Relaxed surfaces of Li3Al2Zn4GaSi10S10 (C2/m)

Miller indices refer to the conventional cell with roughly a = 100.4 Å, b = 3.8 Å, c = 6.3 Å, beta = 94.2°. A slab's termination, or an adsorbate's site, needn't be the most stable one. Unless it was free, the lattice is the bulk crystal's, which may come from another functional.

A (50-1) slab (16 Al, 8 Ga, 24 Li, 80 S, 80 Si and 32 Zn atoms), relaxed in r2SCAN+rVV10 with the first 141 atoms held:
240
Lattice="3.7791 0 0 0 103.0403 0 0 0 29.7397" pbc="T T F"
Li 0 3.573 11.346
Li 1.89 41.412 11.383
S 1.89 96.469 11.364
Al 1.89 7.145 11.455
S 0 17.188 11.455
S 1.89 43.896 11.487
Al 0 53.938 11.488
Li 0 19.671 11.56
Li 1.89 57.511 11.596
S 0 67.655 11.578
Si 0 31.175 11.725
Si 0 79.264 11.735
Ga 1.89 91.781 11.786
Si 0 26.689 11.99
S 1.89 55.085 12.037
Si 0 81.605 11.987
Zn 1.89 0.37 12.088
S 1.89 14.099 12.137
Li 1.89 68.968 12.115
S 0 93.1 12.073
Zn 1.89 50.776 12.259
S 1.89 2.621 12.389
Si 0 38.233 12.442
S 1.89 64.475 12.44
Al 1.89 16.387 12.469
Si 1.89 27.953 12.497
Si 1.89 76.005 12.505
S 0 40.408 12.564
Si 0 88.609 12.738
Si 1.89 23.459 12.772
S 0 52.05 12.817
Si 1.89 78.35 12.769
Zn 0 100.13 12.781
S 0 10.911 12.933
Zn 0 65.789 12.86
Zn 0 47.55 13.135
S 0 102.428 13.062
Zn 0 13.209 13.214
Si 1.89 34.989 13.226
S 0 61.289 13.178
Si 1.89 89.881 13.222
Si 0 24.73 13.257
S 0 72.931 13.431
Si 1.89 37.334 13.49
Si 1.89 85.386 13.498
Al 1.89 96.953 13.525
S 1.89 7.678 13.606
S 1.89 48.864 13.555
Si 0 75.106 13.553
Zn 1.89 62.563 13.736
Zn 1.89 9.928 13.907
S 0 20.239 13.922
Li 1.89 44.372 13.88
S 1.89 99.241 13.858
Si 0 31.734 14.008
S 1.89 58.254 13.958
Si 0 86.65 14.005
Ga 1.89 21.558 14.209
Si 0 34.075 14.26
Si 0 82.165 14.27
S 0 45.684 14.417
Li 1.89 55.828 14.399
Li 0 93.668 14.435
Al 1.89 3.153 14.54
Al 0 59.401 14.507
S 1.89 69.443 14.508
S 0 96.152 14.54
Li 0 6.726 14.649
S 1.89 16.87 14.631
Li 1.89 71.927 14.612
Si 1.89 28.48 14.787
Ga 0 40.996 14.838
Si 1.89 83.43 14.777
Si 1.89 30.821 15.039
Si 1.89 78.945 15.042
S 0 4.3 15.089
S 1.89 42.315 15.126
Zn 0 52.626 15.141
Li 0 18.183 15.167
S 0 66.354 15.189
Zn 0 -0.008 15.311
S 0 54.877 15.441
S 0 13.691 15.493
Al 0 68.642 15.522
Si 0 80.209 15.549
Si 1.89 90.489 15.495
Si 0 25.22 15.557
S 1.89 92.664 15.617
Si 0 27.566 15.821
Si 1.89 37.825 15.79
Zn 1.89 49.346 15.833
Si 0 75.714 15.825
S 1.89 1.266 15.869
Zn 1.89 15.004 15.913
S 1.89 63.167 15.985
S 1.89 51.643 16.115
S 1.89 10.505 16.231
Zn 1.89 99.806 16.187
Si 0 39.096 16.275
Zn 1.89 65.465 16.267
Si 1.89 76.986 16.309
Si 0 87.245 16.279
S 1.89 22.147 16.483
Si 0 89.59 16.542
Si 1.89 24.322 16.605
Si 0 34.601 16.551
Al 0 46.168 16.578
S 0 101.12 16.607
S 0 59.934 16.659
Zn 0 11.779 16.789
S 0 48.456 16.911
Li 0 96.627 16.932
S 0 7.47 17.01
Zn 0 62.184 16.959
S 1.89 72.495 16.974
Si 1.89 35.866 17.058
Si 1.89 83.99 17.06
Si 1.89 31.38 17.322
Ga 0 73.814 17.261
Si 1.89 86.331 17.312
Li 0 5.044 17.451
Li 1.89 42.884 17.488
S 1.89 97.94 17.469
Al 1.89 8.617 17.56
S 0 18.659 17.56
S 1.89 45.367 17.592
Al 0 55.409 17.593
Li 0 21.142 17.664
Li 1.89 58.982 17.701
S 0 69.126 17.683
Si 0 32.646 17.83
Si 0 80.735 17.84
Ga 1.89 93.252 17.891
Si 0 28.16 18.094
S 1.89 56.556 18.142
Si 0 83.076 18.092
Zn 1.89 1.842 18.193
S 1.89 15.57 18.241
Li 1.89 70.439 18.22
S 0 94.571 18.178
Zn 1.89 52.247 18.363
S 0 59.917 7.059
S 1.89 47.657 7.336
Zn 0 46.453 7.554
S 1.89 56.86 7.727
Zn 1.89 60.703 8.009
Li 1.89 43.048 8.219
S 0 44.333 8.31
Al 0 57.99 8.303
S 1.89 67.854 8.37
S 1.89 40.832 8.936
Li 1.89 70.069 8.886
Li 1.89 54.895 8.952
S 0 64.822 9.05
Si 1.89 36.36 9.253
Ga 0 39.546 9.315
S 0 53.516 9.29
Al 0 67.045 9.397
Zn 0 51.324 9.529
S 1.89 91.144 9.539
Zn 1.89 47.84 9.632
Si 0 85.631 9.802
S 1.89 50.183 9.972
S 1.89 61.725 10.014
Si 1.89 89.128 9.971
S 1.89 8.979 10.073
Zn 1.89 64.098 10.1
Si 0 37.387 10.221
Si 0 87.896 10.409
Al 0 44.743 10.527
S 0 58.418 10.525
S 0 99.844 10.476
S 1.89 71.462 10.677
Zn 1.89 98.622 10.677
Si 1.89 34.605 10.809
S 0 47.027 10.758
Si 0 33.308 10.865
Zn 0 60.669 10.857
S 0 5.952 10.959
Zn 0 9.823 10.966
Ga 0 72.852 11.093
Si 1.89 85.052 11.081
Li 0 95.169 11.079
Si 1.89 29.933 11.239
Si 1.89 82.789 11.419
Zn 0 66.975 18.369
S 1.89 4.108 18.505
Al 1.89 17.864 18.544
Si 0 40.016 18.536
Si 1.89 29.432 18.622
S 1.89 65.746 18.567
Si 1.89 77.485 18.601
S 0 42.042 18.723
Si 1.89 24.959 18.873
Si 1.89 79.825 18.906
Si 0 90.291 18.87
S 0 0.802 19.043
Si 1.89 38.763 19.01
S 0 53.399 18.957
Zn 0 101.461 18.955
S 0 12.4 19.057
Zn 0 14.759 19.376
Si 0 26.23 19.413
Si 1.89 36.461 19.363
Zn 1.89 11.262 19.514
S 0 74.368 19.529
Si 0 88.077 19.543
Si 1.89 91.489 19.515
Si 0 76.476 19.578
Si 1.89 86.744 19.699
Al 1.89 98.52 19.657
S 1.89 9.069 19.752
S 1.89 100.75 20.004
S 0 21.73 20.065
Si 0 33.553 20.125
Li 0 7.713 20.197
Ga 1.89 23.078 20.32
Li 0 95.484 20.273
Si 0 83.793 20.386
Si 1.89 32.295 20.558
Si 0 35.85 20.64
Al 1.89 4.553 20.72
S 0 97.729 20.698
S 1.89 18.266 20.753
Si 1.89 29.999 20.935
Zn 0 1.841 21.037
Li 0 19.611 20.99
Si 0 81.628 21.232
Si 1.89 84.936 21.22
S 0 5.688 21.297
Si 1.89 80.277 21.298
Zn 1.89 16.142 21.481
Si 0 77.698 21.585
S 0 14.924 21.667
Si 0 27.139 21.697
S 1.89 2.64 21.98
Si 1.89 25.89 22.096
Si 0 29.427 22.232
S 1.89 23.87 22.516
Si 1.89 78.411 22.723

A (201) slab (16 Al, 8 Ga, 24 Li, 80 S, 80 Si and 32 Zn atoms), relaxed in r2SCAN+rVV10 with the first 84 atoms held:
240
Lattice="7.5582 0 0 1.8895 51.0566 0 0 0 26.2778" pbc="T T F"
Si 3.779 28.789 11.193
Si 7.558 28.789 11.193
S 3.779 46.937 11.245
S 7.558 46.937 11.245
S 3.779 15.146 11.256
S 7.558 15.146 11.256
Si 3.779 33.326 11.283
Si 7.558 33.326 11.283
Li 3.779 12.757 11.527
Li 7.558 12.757 11.527
Si 1.89 18.551 11.56
Si 5.669 18.551 11.56
Li 1.89 36.657 11.651
Li 5.669 36.657 11.651
S 1.89 50.019 11.807
S 5.669 50.019 11.807
S 1.89 2.651 11.873
S 5.669 2.651 11.873
Si 1.89 32.071 11.858
Si 5.669 32.071 11.858
Ga 1.89 16.224 12.069
Ga 5.669 16.224 12.069
Si 3.779 21.812 12.2
Si 7.558 21.812 12.2
Al 3.779 40.021 12.199
Al 7.558 40.021 12.199
S 3.779 35.25 12.304
S 7.558 35.25 12.304
Li 3.779 1.35 12.422
Li 7.558 1.35 12.422
Si 3.779 19.503 12.532
Si 7.558 19.503 12.532
S 3.779 5.869 12.615
S 7.558 5.869 12.615
Si 1.89 25.06 12.847
Si 5.669 25.06 12.847
S 1.89 38.869 12.785
S 5.669 38.869 12.785
Zn 1.89 43.218 12.853
Zn 5.669 43.218 12.853
Zn 1.89 4.569 13.088
Zn 5.669 4.569 13.088
S 1.89 9.097 13.225
S 5.669 9.097 13.225
Si 1.89 22.748 13.19
Si 5.669 22.748 13.19
Si 3.779 28.308 13.494
Si 7.558 28.308 13.494
S 3.779 41.959 13.459
S 7.558 41.959 13.459
Zn 3.779 46.487 13.597
Zn 7.558 46.487 13.597
Zn 3.779 7.838 13.832
Zn 7.558 7.838 13.832
Si 3.779 25.997 13.837
Si 7.558 25.997 13.837
S 3.779 12.188 13.899
S 7.558 12.188 13.899
S 1.89 45.187 14.07
S 5.669 45.187 14.07
Si 1.89 31.554 14.152
Si 5.669 31.554 14.152
Li 1.89 49.706 14.263
Li 5.669 49.706 14.263
S 1.89 15.806 14.381
S 5.669 15.806 14.381
Al 1.89 11.036 14.485
Al 5.669 11.036 14.485
Si 1.89 29.244 14.484
Si 5.669 29.244 14.484
Ga 3.779 34.833 14.615
Ga 7.558 34.833 14.615
Si 3.779 18.986 14.826
Si 7.558 18.986 14.826
S 3.779 48.406 14.811
S 7.558 48.406 14.811
S 3.779 1.038 14.878
S 7.558 1.038 14.878
Li 3.779 14.4 15.033
Li 7.558 14.4 15.033
Si 3.779 32.506 15.125
Si 7.558 32.506 15.125
Li 1.89 38.299 15.157
Li 5.669 38.299 15.157
S 1.89 10.38 7.123
S 5.669 10.38 7.123
Si 1.893 24.899 7.078
Si 5.667 24.901 7.077
S 2.893 42.735 7.385
S 8.449 42.733 7.387
Si 3.779 26.228 7.467
Si 7.56 26.226 7.453
Si 1.889 32.249 7.611
Si 5.669 32.237 7.699
S 3.779 13.469 7.778
S 7.558 13.469 7.779
Si 3.773 28.496 7.949
Si 7.566 28.493 7.936
S 1.889 46.25 7.881
S 5.668 46.216 7.876
Zn 3.789 47.455 8.031
Zn 7.548 47.455 8.031
Zn 3.779 9.585 8.055
Zn 7.558 9.585 8.055
S 1.891 17.073 8.085
S 5.667 17.075 8.083
Al 1.89 12.348 8.326
Al 5.669 12.348 8.325
Si 1.889 29.892 8.293
Si 5.67 29.869 8.292
S 3.779 2.284 8.711
S 7.558 2.28 8.713
Li 3.779 15.695 8.749
Li 7.557 15.698 8.743
S 3.783 49.615 8.667
S 7.554 49.615 8.667
Li 1.889 51.009 8.721
Li 5.669 51.016 8.74
Si 3.76 33.056 8.83
Si 7.578 33.052 8.831
Ga 3.775 35.428 8.78
Ga 7.562 35.426 8.785
Si 7.558 20.178 9.048
Si 3.779 20.175 9.069
S 1.889 36.743 9.106
S 5.669 36.731 9.109
S 1.889 5.351 9.234
S 5.669 5.351 9.234
Si 1.886 18.818 9.153
Si 5.671 18.818 9.153
Si 1.887 23.677 9.174
Si 5.67 23.678 9.173
Li 1.89 39.265 9.317
Li 5.667 39.214 9.452
Zn 3.673 42.727 9.597
Zn 7.672 42.722 9.601
Al 1.889 3.124 9.654
Al 5.669 3.124 9.654
Si 3.779 22.396 9.804
Si 7.558 22.391 9.8
Si 3.778 26.821 9.925
Si 7.557 26.83 9.912
S 3.779 8.492 10.047
S 7.558 8.492 10.047
S 3.775 40.403 10.02
S 7.56 40.397 10.018
Zn 3.779 6.101 10.236
Zn 7.558 6.102 10.236
Zn 5.669 45.942 10.168
Zn 1.89 46.017 10.165
S 5.671 43.608 10.498
S 1.89 11.823 10.55
S 5.669 11.823 10.55
Si 1.881 25.585 10.554
Si 5.674 25.585 10.553
Si 1.889 30.032 10.656
Si 5.67 30.032 10.657
S 1.894 43.737 10.668
Zn 1.89 9.585 10.792
Zn 5.669 9.585 10.792
Al 3.781 49.194 10.852
Al 7.557 49.194 10.852
Si 1.898 17.77 15.4
Si 5.661 17.77 15.401
S 1.888 35.889 15.429
S 5.667 35.889 15.408
S 1.889 4.147 15.476
S 5.669 4.147 15.475
Si 1.862 22.241 15.459
Si 5.676 22.24 15.459
Zn 3.831 41.557 15.715
Al 1.889 1.85 15.831
Al 5.669 1.85 15.83
Zn 7.62 41.521 15.825
Si 3.769 21.031 15.981
S 3.779 7.326 16.147
S 7.558 7.33 16.149
Si 7.549 20.952 16.1
S 7.541 39.244 16.111
S 3.767 39.262 16.113
Si 3.764 25.542 16.243
Si 7.541 25.388 16.265
Zn 1.928 44.931 16.419
Zn 5.695 44.945 16.426
Zn 1.891 8.475 16.519
Zn 5.667 8.475 16.519
Zn 3.779 4.949 16.591
Zn 7.558 4.951 16.591
S 1.899 10.704 16.72
S 5.658 10.704 16.719
S 5.711 42.525 16.703
Si 1.93 24.155 16.832
Si 5.599 24.154 16.832
Si 2.008 28.743 16.844
S 1.96 42.495 16.811
Si 7.519 27.645 16.928
Si 5.472 28.748 16.85
Al 3.797 47.908 17.019
Al 7.577 47.902 17.017
Li 3.778 12.031 17.145
Li 7.557 11.979 17.124
S 7.59 45.679 17.444
Si 7.494 32.306 17.531
S 3.807 45.687 17.455
S 7.556 14.386 17.567
S 3.777 14.462 17.587
Si 1.823 30.961 17.581
Si 5.596 30.973 17.587
Si 3.705 32.315 17.559
Si 1.995 18.125 17.827
Si 5.555 18.125 17.828
Si 3.746 27.412 17.768
Li 0.002 0.003 17.947
Li 3.783 0.002 17.941
Ga 1.845 15.752 17.905
Ga 5.708 15.752 17.906
Li 5.601 35.359 17.879
S 1.892 1.437 18.023
S 5.671 1.438 18.023
Li 1.799 35.475 17.965
S 1.906 48.753 17.978
S 5.688 48.751 17.977
Si 7.553 19.394 18.075
Si 3.771 21.24 18.322
Al 3.669 38.761 18.293
Al 7.294 38.801 18.284
Zn 5.734 40.951 18.446
Zn 3.149 41.31 18.387
Si 7.553 21.652 18.629
S 3.697 34.09 18.585
S 7.493 34.058 18.602
Zn 1.891 3.567 18.708
Zn 5.67 3.568 18.708
Si 2.008 22.771 18.817
Si 5.536 22.767 18.814
S 3.78 4.813 18.872
S 7.56 4.813 18.872
S 5.48 37.598 18.98
S 1.697 37.953 19.09
Si 3.774 18.957 19.164

A (80-1) slab (8 Al, 4 Ga, 12 Li, 40 S, 40 Si and 16 Zn atoms), relaxed in r2SCAN+rVV10 with the first 60 atoms held:
120
Lattice="3.7791 0 0 1.8895 54.5018 0 0 0 28.3271" pbc="T T F"
Si 1.89 33.918 11.427
Zn 1.89 48.568 11.54
Si 3.779 35.253 11.691
S 1.89 9.915 11.811
Al 1.89 12.227 11.755
Si 1.89 26.887 11.863
S 1.89 41.656 11.936
S 3.779 49.918 11.876
S 3.779 1.724 11.959
Si 1.89 24.537 12.008
Al 1.89 2.946 12.307
Li 1.89 39.19 12.25
S 3.779 16.269 12.539
Ga 1.89 17.617 12.601
Si 3.779 30.868 12.718
Li 1.89 53.908 12.801
Zn 3.779 45.535 12.946
Zn 3.779 9.219 13.023
Si 1.89 32.2 13.005
S 3.779 6.907 13.132
S 1.89 46.901 13.139
Si 3.779 23.81 13.181
Si 3.779 21.454 13.315
S 3.779 38.399 13.583
S 1.89 13.067 13.804
Si 3.779 36.234 13.829
Si 1.89 27.822 14.02
S 3.779 53.145 13.988
Li 3.779 14.451 14.113
Zn 3.779 50.876 14.07
Li 1.89 42.527 14.215
S 1.89 3.833 14.339
Zn 1.89 6.102 14.257
Si 3.779 29.155 14.307
Si 1.89 20.744 14.499
S 3.779 43.911 14.523
S 1.89 18.579 14.744
Si 1.89 35.524 15.012
Si 1.89 33.168 15.146
S 3.779 10.077 15.188
S 1.89 50.071 15.195
Si 3.779 24.778 15.322
Zn 1.89 47.759 15.304
Zn 1.89 11.442 15.381
Li 3.779 3.07 15.526
Si 1.89 26.11 15.609
Ga 3.779 39.361 15.726
S 1.89 40.709 15.788
Al 3.779 54.031 16.02
Li 3.779 17.788 16.077
Si 3.779 32.441 16.319
S 3.779 0.752 16.369
S 3.779 15.322 16.392
S 1.89 7.06 16.451
Si 3.779 30.091 16.464
S 3.779 47.063 16.516
Si 1.89 21.725 16.636
Al 3.779 44.751 16.572
Zn 3.779 8.41 16.787
Si 3.779 23.06 16.9
S 1.89 44.667 7.233
Zn 3.779 43.497 7.64
Si 1.89 25.15 7.908
S 3.779 35.786 7.88
S 3.779 50.838 8.2
Li 1.89 52.169 8.178
Si 3.779 33.866 8.64
Li 1.89 40.161 8.717
S 3.779 41.526 8.714
Zn 3.779 48.701 8.781
Si 3.779 26.073 8.909
Si 1.89 30.392 9.171
Si 1.89 32.728 9.286
S 1.89 47.626 9.38
Zn 1.89 45.229 9.458
Si 1.89 23.674 9.751
Ga 3.779 36.865 9.945
S 1.89 38.236 9.99
Si 3.779 22.343 10.12
Al 3.779 51.613 10.369
Si 3.779 29.94 10.487
S 1.89 52.856 10.488
S 1.89 4.547 10.633
S 3.779 12.832 10.596
Li 3.779 15.126 10.561
Si 1.89 19.008 10.651
Si 3.779 27.591 10.678
S 3.779 44.61 10.704
Al 3.779 42.288 10.83
Si 3.779 20.288 11.169
Zn 3.779 5.508 11.364
Zn 1.89 51.47 16.964
Si 1.89 36.853 17.077
Si 1.89 29.096 17.302
Al 1.89 14.691 17.497
S 1.89 12.368 17.623
Si 3.779 38.043 17.724
S 1.89 44.133 17.725
S 3.779 52.43 17.694
S 3.779 4.121 17.839
Li 1.89 41.83 17.788
Si 1.89 26.879 17.904
Si 1.89 34.688 17.89
Al 1.89 5.366 17.958
S 3.779 18.733 18.331
Ga 1.89 20.099 18.374
Si 3.779 33.484 18.449
S 3.779 9.351 18.947
Zn 3.779 11.75 18.868
Si 3.779 24.213 19.058
Si 3.779 26.544 19.288
Zn 1.89 8.277 19.546
S 1.89 15.449 19.614
Li 3.779 16.814 19.612
Si 1.89 23.065 19.687
Li 3.779 4.809 20.148
S 1.89 6.14 20.127
S 1.89 21.151 20.456
Zn 1.89 13.479 20.687
S 3.779 12.309 21.094

A (80-1) slab (8 Al, 4 Ga, 12 Li, 40 S, 40 Si and 16 Zn atoms), relaxed in r2SCAN+rVV10 with the first 60 atoms held:
120
Lattice="3.7791 0 0 1.8895 54.5018 0 0 0 28.3271" pbc="T T F"
Si 1.89 33.918 11.427
Zn 1.89 48.568 11.54
Si 3.779 35.253 11.691
S 1.89 9.915 11.811
Al 1.89 12.227 11.755
Si 1.89 26.887 11.863
S 1.89 41.656 11.936
S 3.779 49.918 11.876
S 3.779 1.724 11.959
Si 1.89 24.537 12.008
Al 1.89 2.946 12.307
Li 1.89 39.19 12.25
S 3.779 16.269 12.539
Ga 1.89 17.617 12.601
Si 3.779 30.868 12.718
Li 1.89 53.908 12.801
Zn 3.779 45.535 12.946
Zn 3.779 9.219 13.023
Si 1.89 32.2 13.005
S 3.779 6.907 13.132
S 1.89 46.901 13.139
Si 3.779 23.81 13.181
Si 3.779 21.454 13.315
S 3.779 38.399 13.583
S 1.89 13.067 13.804
Si 3.779 36.234 13.829
Si 1.89 27.822 14.02
S 3.779 53.145 13.988
Li 3.779 14.451 14.113
Zn 3.779 50.876 14.07
Li 1.89 42.527 14.215
S 1.89 3.833 14.339
Zn 1.89 6.102 14.257
Si 3.779 29.155 14.307
Si 1.89 20.744 14.499
S 3.779 43.911 14.523
S 1.89 18.579 14.744
Si 1.89 35.524 15.012
Si 1.89 33.168 15.146
S 3.779 10.077 15.188
S 1.89 50.071 15.195
Si 3.779 24.778 15.322
Zn 1.89 47.759 15.304
Zn 1.89 11.442 15.381
Li 3.779 3.07 15.526
Si 1.89 26.11 15.609
Ga 3.779 39.361 15.726
S 1.89 40.709 15.788
Al 3.779 54.031 16.02
Li 3.779 17.788 16.077
Si 3.779 32.441 16.319
S 3.779 0.752 16.369
S 3.779 15.322 16.392
S 1.89 7.06 16.451
Si 3.779 30.091 16.464
S 3.779 47.063 16.516
Si 1.89 21.725 16.636
Al 3.779 44.751 16.572
Zn 3.779 8.41 16.787
Si 3.779 23.06 16.9
S 1.89 44.667 7.232
Zn 3.779 43.497 7.639
Si 1.89 25.195 7.894
S 3.779 35.79 7.878
S 3.779 50.837 8.2
Li 1.89 52.169 8.178
Si 3.779 33.875 8.646
Li 1.89 40.16 8.712
S 3.779 41.527 8.714
Zn 3.779 48.7 8.781
Si 3.779 26.116 8.899
Si 1.89 30.393 9.17
Si 1.89 32.731 9.285
S 1.89 47.626 9.38
Zn 1.89 45.228 9.458
Si 1.89 23.697 9.721
Ga 3.779 36.867 9.946
Si 3.779 22.376 10.035
S 1.89 38.237 9.99
Al 3.779 51.612 10.369
Si 3.779 29.949 10.488
S 1.89 52.857 10.488
S 1.89 4.547 10.633
S 3.779 12.829 10.595
Li 3.779 15.119 10.566
Si 1.89 19.057 10.685
Si 3.779 27.603 10.688
S 3.779 44.61 10.704
Al 3.779 42.287 10.83
Si 3.779 20.349 11.162
Zn 3.779 5.508 11.364
Zn 1.89 51.47 16.964
Si 1.89 36.851 17.082
Si 1.89 29.111 17.321
Al 1.89 14.693 17.498
S 1.89 12.369 17.622
Si 3.779 38.044 17.721
S 1.89 44.134 17.725
S 3.779 52.43 17.694
S 3.779 4.122 17.839
Li 1.89 41.829 17.786
Si 1.89 26.884 17.904
Si 1.89 34.688 17.896
Al 1.89 5.366 17.959
S 3.779 18.73 18.326
Ga 1.89 20.098 18.374
Si 3.779 33.481 18.448
S 3.779 9.352 18.946
Zn 3.779 11.751 18.868
Si 3.779 24.202 19.064
Si 3.779 26.535 19.278
Zn 1.89 8.278 19.546
S 1.89 15.45 19.615
Li 3.779 16.818 19.62
Si 1.89 23.052 19.69
Li 3.779 4.81 20.15
S 1.89 6.141 20.127
S 1.89 21.137 20.46
Zn 1.89 13.48 20.688
S 3.779 12.309 21.094

A (511) slab (16 Al, 8 Ga, 24 Li, 80 S, 80 Si and 32 Zn atoms), relaxed in r2SCAN+rVV10:
240
Lattice="7.329 0 0 -1.7631 51.0679 0 0 0 27.9016" pbc="T T F"
S 6.183 7.923 6.921
Zn -0.018 9.877 7.289
Si 4.306 18.17 7.603
S 1.317 11.569 7.876
Si 2.717 32.052 8.004
S 2.979 1.982 8.095
S 5.287 11.115 8.141
S 5.035 41.739 8.137
S 6.555 1.74 8.291
Zn 6.894 6.337 8.281
Si 4.324 20.452 8.343
Li -0.322 34.438 8.347
Si 0.594 22.841 8.402
Si 5.149 31.69 8.412
Zn 4.89 8.954 8.542
Si 0.097 25.037 8.464
Si 6.554 17.862 8.599
S 0.385 16.141 8.696
Si 2.829 22.284 8.749
Ga 2.968 34.306 8.758
Zn 1.088 2.929 8.852
Li 3.367 12.476 8.937
S 3.873 14.864 8.874
S 0.466 46.54 8.886
Li 4.759 50.482 8.907
S 4.146 45.436 8.971
S 1.405 5.34 9.094
Si 3.543 24.477 9.127
Si 2.517 28.36 9.146
Al 4.76 2.621 9.206
Si 6.278 21.418 9.237
S 1.416 35.976 9.225
S 5.269 4.888 9.398
Li 2.099 38.366 9.414
Al -0.222 11.364 9.498
Si 1.929 26.074 9.518
S 5.013 35.096 9.542
Si 6.03 29.937 9.608
Al 5.65 40.322 9.567
Zn 4.89 43.473 9.612
Al 1.074 48.449 9.599
Ga 2.539 16.189 9.956
Si 3.663 18.521 9.97
Si -0.054 19.494 10.014
Si 5.62 24.929 9.965
S 3.138 49.012 10.04
Li 5.914 14.898 10.085
S 0.444 39.962 10.093
Li 2.421 0.978 10.174
S 0.346 9.256 10.235
S -0.489 49.971 10.164
Zn 3.381 5.928 10.277
Si 1.905 31.88 10.285
Si 5.495 33.036 10.27
S 4.006 8.144 10.429
Si 0.958 29.698 10.381
Si 4.46 28.52 10.561
S 4.15 38.988 10.596
Zn 1.083 42.062 10.681
Zn 3.858 46.801 10.683
Zn -0.14 4.802 10.855
Si 6.125 22.914 11.012
Zn 0.251 45.816 11.015
Si 1.955 19.674 11.124
Si 2.532 21.931 11.099
S -0.506 43.595 11.128
S 6.748 12.824 11.176
S 3.225 11.699 11.278
Li 4.819 36.732 11.317
S 0.777 2.722 11.358
Zn 2.363 9.594 11.36
Si 5.545 18.569 11.371
Si 0.237 33.172 11.365
S 3.21 42.426 11.394
S 4.295 1.929 11.461
Ga 0.949 35.437 11.507
Zn 6.06 8.416 11.621
Si 5.312 26.576 11.606
Si 3.774 32.234 11.667
Si 1.661 25.451 11.831
Li 2.751 50.428 11.939
S 6.003 16.569 12.038
Si 0.886 23.265 12.025
S 2.137 15.475 12.14
S -1.503 47.101 12.122
Li 1.576 13.083 12.299
S 2.234 46.02 12.304
Al -0.868 49.276 12.299
Si 4.476 22.09 12.405
Si 4.454 30.105 12.369
Li 0.172 39.281 12.43
Al 3.837 40.45 12.353
Al 2.648 3.09 12.533
S 6.825 6.386 12.452
Al 5.091 11.918 12.452
S -0.458 36.966 12.509
S 3.201 5.295 12.551
Si 0.746 29.027 12.634
S 2.989 35.767 12.616
Li 6.387 1.85 12.772
Si 0.006 26.817 12.81
Si 3.662 25.709 13.072
Zn 2.911 43.977 13.126
Si 5.255 20.032 13.166
S 4.799 50.519 13.239
Ga 0.648 16.806 13.263
Si 1.536 19.014 13.342
S 5.808 40.669 13.346
Zn -0.849 42.868 13.325
S 5.808 9.928 13.387
Li 4.214 15.619 13.396
Si 3.483 33.79 13.382
S 1.061 49.549 13.384
S 2.171 8.776 13.549
Zn 1.509 6.573 13.609
Si -0.905 30.304 13.638
Si -0.213 32.532 13.582
S 2.231 39.605 13.692
Si 2.778 29.29 13.801
Zn 5.212 5.473 13.873
Zn 1.837 47.49 14.029
Si 4.271 23.673 14.101
S 4.818 13.359 14.21
Si -0.067 20.432 14.32
Si 0.625 22.659 14.263
Zn 5.54 46.39 14.293
S 4.878 44.188 14.353
S 5.988 3.414 14.517
Si 3.566 19.173 14.52
Li 2.835 37.345 14.506
S 1.241 43.036 14.514
Zn 0.569 10.095 14.576
S 1.241 12.295 14.556
Si 5.513 33.95 14.559
Ga -0.928 36.157 14.638
S 2.25 2.444 14.663
Si 1.794 32.932 14.735
Zn 4.138 8.987 14.775
Si 3.387 27.255 14.83
Li 2.425 0.046 15.129
Si -0.286 26.146 15.091
S 4.06 17.197 15.286
Si 6.303 23.937 15.268
S 0.178 15.997 15.393
Al 1.958 41.045 15.45
S 0.224 46.577 15.449
S 3.848 47.669 15.351
Al 4.401 49.873 15.368
Al 3.212 12.513 15.548
Li -0.452 13.683 15.471
Si 2.595 22.859 15.533
Si 2.573 30.874 15.496
Al 0.588 3.688 15.603
S 4.816 6.943 15.597
Li 5.473 39.88 15.602
S 1.223 5.862 15.78
S 4.912 37.488 15.761
Si 6.163 29.698 15.877
S 1.046 36.395 15.863
Li 4.298 2.536 15.962
Si 5.388 27.512 16.071
Si 3.275 20.729 16.235
Si 1.737 26.388 16.296
Zn 0.989 44.548 16.281
Ga 6.1 17.527 16.395
S 2.754 51.035 16.441
S 3.839 10.538 16.507
Si -0.517 19.792 16.536
Si 1.504 34.394 16.53
Zn 4.686 43.369 16.541
S -1.057 50.242 16.543
Li 2.23 16.231 16.584
S 3.824 41.264 16.624
S 0.301 40.139 16.725
S 0.226 9.369 16.773
Si 4.517 31.032 16.803
Si 5.094 33.289 16.778
Zn 6.798 7.148 16.887
Si 0.924 30.049 16.89
Zn -0.14 48.161 17.046
Zn 3.191 6.162 17.219
Zn 5.966 10.902 17.221
S 2.899 13.976 17.306
Si 2.589 24.443 17.341
Si 6.091 23.266 17.52
S 3.043 44.819 17.473
Si 1.554 19.927 17.632
Si 5.145 21.083 17.616
Zn 3.668 47.035 17.625
Li 6.391 0.917 17.727
S 0.21 2.993 17.737
S -0.626 43.708 17.667
S 6.605 13.001 17.808
Li 1.135 38.065 17.817
S 3.911 3.951 17.861
Si 1.429 28.035 17.937
Si -0.226 33.47 17.888
Si 3.386 34.442 17.931
Ga 4.51 36.775 17.945
Al 5.975 4.514 18.302
Zn 2.159 9.49 18.289
Al 1.399 12.642 18.335
Si 1.02 23.027 18.294
S 2.036 17.867 18.36
Si 5.12 26.89 18.384
Al -0.058 41.599 18.404
Li 4.95 14.597 18.487
S 1.78 48.076 18.503
S 5.633 16.987 18.677
Si 0.771 31.545 18.665
Al 2.289 50.342 18.696
Si 4.532 24.604 18.756
Si 3.506 28.487 18.775
S 5.644 47.623 18.807
S 2.903 7.527 18.93
Li 2.29 2.482 18.994
S 6.583 6.423 19.015
S 3.176 38.099 19.028
Li 3.682 40.488 18.964
Zn -1.368 50.035 19.049
Ga 4.081 18.657 19.144
Si 4.22 30.68 19.153
S -0.665 36.823 19.206
Si 0.495 35.102 19.302
Si -0.377 27.927 19.437
Zn 2.159 44.01 19.359
Si 1.9 21.274 19.489
Si -0.874 30.122 19.499
S 2.257 0.155 19.611
Li 0.042 18.525 19.554
Si 2.725 32.511 19.559
Zn 0.155 46.627 19.62
S 2.014 11.225 19.765
S 1.762 41.848 19.761
S 4.07 50.982 19.807
Si 4.332 20.911 19.898
S 5.732 41.395 20.026
Si 2.743 34.793 20.298
Zn -0.262 43.086 20.613
S 0.866 45.04 20.981
